Relaxed structures from a DFT study of the aqueous cleavage of the Ge-O bond of GeH2(SiH3)-OH (a cluster model of SiGe) by HF; 3 further explicit waters

They can include metastable forms and fragments. Learned potentials proposed many of the starting structures.

The reactants' complex (1 F, 1 Ge, 13 H, 4 O and 1 Si atoms, singlet), relaxed in B3LYP-D4 in a continuum of water:
20
pbc="F F F"
Si 1.061 0.468 -1.955
Ge -1.24 1.094 -1.726
O -1.833 0.529 -0.058
F -1.065 1.703 1.858
O 1.474 0.761 2.127
O 1.248 -1.848 1.323
O -1.271 -2.042 0.331
H 1.863 1.117 -0.889
H 1.189 -1.006 -1.85
H 1.552 0.914 -3.284
H -1.497 2.607 -1.659
H -2.188 0.412 -2.729
H -1.411 1.185 1
H 0.576 1.153 2.046
H 1.392 -2.395 2.109
H 2.008 1.233 1.47
H -0.342 -2.021 0.683
H 1.351 -0.913 1.636
H -1.21 -2.504 -0.519
H -1.658 -0.448 0.088

The products' complex (1 F, 1 Ge, 13 H, 4 O and 1 Si atoms, singlet), relaxed in B3LYP-D4 in a continuum of water:
20
pbc="F F F"
Si 1.495 1.122 0.578
Ge 0.466 0.669 -1.531
O 0.061 -2.65 0.433
F -0.625 2.217 -1.653
O 1.655 -1.458 -1.389
O -1.871 -0.867 1.248
O -2.217 1.788 0.523
H 1.193 2.514 0.998
H 0.997 0.178 1.607
H 2.964 0.961 0.441
H 1.286 0.885 -2.808
H -0.681 -0.335 -1.655
H -0.612 -1.977 0.706
H 0.504 -2.908 1.255
H 1.155 -1.964 -0.693
H 2.584 -1.46 -1.108
H -1.957 0.075 0.961
H -2.756 -1.244 1.135
H -1.925 2.389 1.226
H -1.714 2.065 -0.273
